Relaxed surfaces of Fe3Co4 (I4/mmm)

Miller indices refer to the conventional cell with roughly a = 2.8 Å, c = 19.8 Å. A slab's termination, or an adsorbate's site, needn't be the most stable one. Unless it was free, the lattice is the bulk crystal's, which may come from another functional.

A (107) slab (24 Co and 18 Fe atoms, net moment 96.7 μB), relaxed in r2SCAN:
42
Lattice="2.8289 0 0 -1.4144 14.0051 0 0 0 24.1734" pbc="T T F"
Co 0 2.003 7.145
Fe 1.414 4.008 7.076
Fe 1.414 8.001 7.07
Co 1.414 11.993 7.129
Fe 0 14.003 7.076
Co 0 6.006 7.157
Co 0 10.017 7.19
Co 0 0.002 9.079
Fe 1.414 2.009 9.059
Co 0 4.005 9.079
Fe 1.414 6.019 9.077
Co 0 8.003 9.062
Co 1.414 10.004 9.104
Fe 0 11.999 9.058
Fe 1.414 0.005 11.08
Co 0 2.004 11.077
Fe 1.414 4.022 11.092
Co 0 6.001 11.08
Co 1.414 8.016 11.091
Fe 0 9.995 11.098
Co 1.414 12.011 11.091
Co 0 0.006 13.082
Fe 1.414 2.022 13.076
Co 0 4.001 13.082
Co 1.414 6.016 13.093
Fe 0 7.994 13.082
Co 1.414 10.013 13.096
Fe 0 12.012 13.093
Fe 1.414 0.018 15.115
Co 0 2.012 15.07
Co 1.414 4.014 15.111
Fe 0 5.998 15.096
Co 1.414 8.012 15.095
Fe 0 10.007 15.114
Co 1.414 12.015 15.094
Co 0 0.024 17.044
Co 1.414 2 16.983
Co 1.414 6.011 17.016
Co 1.414 10.013 17.028
Fe 0 4.016 17.103
Fe 0 8.009 17.098
Fe 0 12.019 17.098

A (110) slab (24 Co and 18 Fe atoms, net moment 96.3 μB), relaxed in r2SCAN:
42
Lattice="4.0006 0 0 -2.0003 9.9052 0 0 0 24.1416" pbc="T T F"
Fe 0 0 7.049
Co 2 1.422 7.142
Fe 0 2.846 7.052
Fe 2 7.059 7.052
Co 0 8.483 7.142
Co 2 4.262 7.16
Co 0 5.643 7.16
Fe 2 0 9.045
Co 0 1.413 9.062
Fe 2 2.837 9.06
Co 0 4.225 9.065
Co 2 5.68 9.065
Fe 0 7.068 9.06
Co 2 8.493 9.062
Fe 0 0 11.065
Co 2 1.409 11.074
Fe 0 2.843 11.074
Co 2 4.234 11.068
Co 0 5.671 11.068
Fe 2 7.062 11.074
Co 0 8.496 11.074
Fe 2 0 13.077
Co 0 1.409 13.068
Fe 2 2.843 13.068
Co 0 4.234 13.073
Co 2 5.671 13.073
Fe 0 7.062 13.068
Co 2 8.496 13.068
Fe 0 0 15.096
Co 2 1.413 15.08
Fe 0 2.837 15.082
Co 2 4.225 15.077
Co 0 5.68 15.077
Fe 2 7.068 15.082
Co 0 8.493 15.08
Co 0 1.422 17
Co 0 4.262 16.982
Co 2 5.643 16.982
Co 2 8.483 17
Fe 2 0 17.092
Fe 2 2.846 17.089
Fe 0 7.059 17.089

A (001) slab (8 Co and 6 Fe atoms, net moment 31.8 μB), relaxed in r2SCAN:
14
Lattice="2.8289 0 0 0 2.8289 0 0 0 32.5017" pbc="T T F"
Co 0 0 7.135
Fe 1.414 1.414 8.406
Co 0 0 9.903
Fe 1.414 1.414 11.279
Co 0 0 12.711
Fe 1.414 1.414 14.14
Co 0 0 15.53
Co 1.414 1.414 16.971
Fe 0 0 18.362
Co 1.414 1.414 19.791
Fe 0 0 21.223
Co 1.414 1.414 22.599
Fe 0 0 24.095
Co 1.414 1.414 25.367

A (105) slab (40 Co and 30 Fe atoms, net moment 162.2 μB), relaxed in r2SCAN:
70
Lattice="2.8289 0 0 0 24.3416 0 0 0 25.6514" pbc="T T F"
Fe 0 24.281 7.138
Co 0 10.175 7.506
Co 1.414 22.39 7.493
Fe 0 20.387 7.733
Fe 1.414 8.241 7.761
Co 0 6.274 8.107
Co 1.414 18.411 8.099
Co 1.414 4.319 8.467
Co 0 16.476 8.484
Fe 0 2.335 8.655
Fe 1.414 14.484 8.709
Co 1.414 0.353 9.026
Co 0 12.501 9.063
Fe 1.414 10.546 9.34
Fe 0 22.697 9.388
Co 0 8.554 9.728
Co 1.414 20.719 9.705
Fe 1.414 6.57 10.01
Fe 0 18.732 10.007
Co 0 4.61 10.369
Co 1.414 16.776 10.375
Co 1.414 2.62 10.638
Co 0 14.791 10.671
Fe 0 0.681 11.029
Fe 1.414 12.838 10.983
Co 0 10.85 11.35
Co 1.414 23.031 11.351
Fe 1.414 8.888 11.678
Fe 0 21.049 11.678
Co 0 6.91 12.011
Co 1.414 19.078 12.003
Fe 1.414 4.92 12.329
Fe 0 17.087 12.346
Co 0 2.968 12.66
Co 1.414 15.138 12.671
Co 1.414 0.984 12.991
Co 0 13.155 12.98
Fe 1.414 11.207 13.305
Fe 0 23.373 13.322
Co 0 9.215 13.648
Co 1.414 21.384 13.641
Fe 1.414 7.244 13.973
Fe 0 19.406 13.973
Co 0 5.263 14.301
Co 1.414 17.444 14.302
Fe 1.414 3.271 14.622
Fe 0 15.455 14.668
Co 0 1.331 15.013
Co 1.414 13.502 14.98
Co 0 11.517 15.276
Co 1.414 23.683 15.282
Fe 1.414 9.561 15.645
Fe 0 21.724 15.641
Co 0 7.575 15.946
Co 1.414 19.739 15.924
Fe 1.414 5.596 16.263
Fe 0 17.747 16.311
Co 0 3.599 16.625
Co 1.414 15.792 16.588
Fe 0 13.809 16.942
Fe 1.414 1.617 16.997
Co 1.414 11.817 17.167
Co 0 23.974 17.184
Co 1.414 22.02 17.544
Co 0 9.882 17.552
Fe 1.414 7.906 17.918
Fe 0 20.053 17.89
Co 1.414 18.118 18.145
Co 0 5.903 18.158
Fe 1.414 4.012 18.513

A (112) slab (24 Co and 18 Fe atoms, net moment 97.5 μB), relaxed in r2SCAN:
42
Lattice="4.0006 0 0 0 10.1051 0 0 0 25.6177" pbc="T T F"
Co 0 5.539 7.228
Fe 2 6.996 7.393
Co 0 8.327 7.718
Fe 2 9.728 7.898
Co 0 0.991 8.271
Fe 2 2.405 8.457
Co 0 3.76 8.78
Co 2 5.136 8.926
Fe 0 6.522 9.302
Co 2 7.935 9.596
Fe 0 9.322 9.865
Co 2 0.597 10.151
Fe 0 1.985 10.429
Co 2 3.351 10.691
Co 0 4.755 10.989
Fe 2 6.11 11.24
Co 0 7.528 11.55
Fe 2 8.92 11.834
Co 0 0.2 12.121
Fe 2 1.605 12.395
Co 0 2.96 12.675
Co 2 4.373 12.943
Fe 0 5.728 13.222
Co 2 7.133 13.497
Fe 0 8.519 13.784
Co 2 9.911 14.068
Fe 0 1.223 14.378
Co 2 2.578 14.628
Co 0 3.982 14.927
Fe 2 5.348 15.189
Co 0 6.736 15.467
Fe 2 8.116 15.752
Co 0 9.503 16.022
Fe 2 0.811 16.316
Co 0 2.198 16.691
Co 2 3.573 16.837
Fe 0 4.929 17.16
Co 2 6.343 17.346
Fe 0 7.71 17.719
Co 2 9.111 17.9
Fe 0 0.337 18.224
Co 2 1.795 18.39
